Computed properties of MnIr3Al2 (P-3m1)

The starting structure is a guess, made by putting other elements into another crystal's structure, and relaxing or resizing it with learned potentials.

We optimised the atoms and lattice with plane-wave PBEsol in VASP, keeping the symmetry. We then ran the hybrid HSE06 (VASP) on the result. For comparison we relaxed it with the machine-learned potential PET-OMat-S.

Computing times, on virtual CPUs of a shared Intel Xeon server
Method | k-points | One run
PBEsol (VASP) | 9×9×7 | not given
mBEEF (VASP) | 9×9×7 | not given
r2SCAN (GPAW) | 9×9×7 | 2.8 min on 8 CPUs
HSE06 (VASP) | 8×8×6 | not given
PET-OMat-S | n/a | under 1 s on 1 CPU
PBEsol+DMFT (w2dynamics) | 14×14×10 | not given
One run is the wall time to compute the 6-atom cell from scratch, at fixed geometry with those k-points, plus any analysis of its bands, orbitals and charges, which differs between methods. HSE06 (VASP) takes its exact exchange from every second k-point along each axis. DMFT's k-points and times are for primitive cells, which can have fewer atoms, and one run covers its bands and all the iterations of its loop.

The formation energy's elemental references include antiferromagnetic fcc Mn. The anisotropy is the energy with the spins across an axis, as a mean over such directions, less that with them along it. Here that axis is the crystal's main axis of symmetry. It is the spin-orbit part alone, with no dipolar or shape energy, for a perfectly ordered crystal at 0 K, from the magnetic force theorem on a finer k-mesh than the one listed (in the first method, 18×18×13). In tests on 17 metals, PBEsol gave the measured sign for 16, but came within a factor of two for only 10. HSE06 tends to make a metal's bands too wide and its moments too large, so a GGA is often nearer to measurement. Bulk MnIr3Al2 was computed with parallel spins. At its relaxed geometry under PBEsol, the lower of two antiparallel starts ends within 15 meV per magnetic atom, so the true order is left open.

Method | Formation energy (eV/atom) | Spin moment per atom (μB) | Volume per atom (Å³) | Magnetocrystalline anisotropy (positive for an easy axis), in meV/atom
PBEsol | −0.686 | 0.67 | 13.42 | 0.328
HSE06 | n/a | 0.74 | n/a | n/a
PET-OMat-S | −0.724 | n/a | 13.86 | n/a

It has no band gap in PBEsol, and the states at the Fermi level are mainly Ir d and Mn d. It has none in HSE06 either. Dynamical mean-field theory (PBEsol+DMFT in w2dynamics; U = 6 eV and J = 0.76 eV on Mn d) describes the paramagnet at 600 K. Such results depend on U and J. The paramagnet is a bad metal, in which d electrons of Mn scatter too strongly to form quasiparticles, so it has no mass enhancement. It has unscreened d moments of up to 3.7 μB.

At 0 K, PBEsol finds no imaginary vibration at the zone centre.

Trigonal, P-3m1 (No. 164), with a = 4.233 Å, c = 5.189 Å
Al 2d (2/3, 1/3, 0.328)
Mn 1a (0, 0, 0)
Ir 1b (0, 0, 1/2), 2d (1/3, 2/3, 0.171)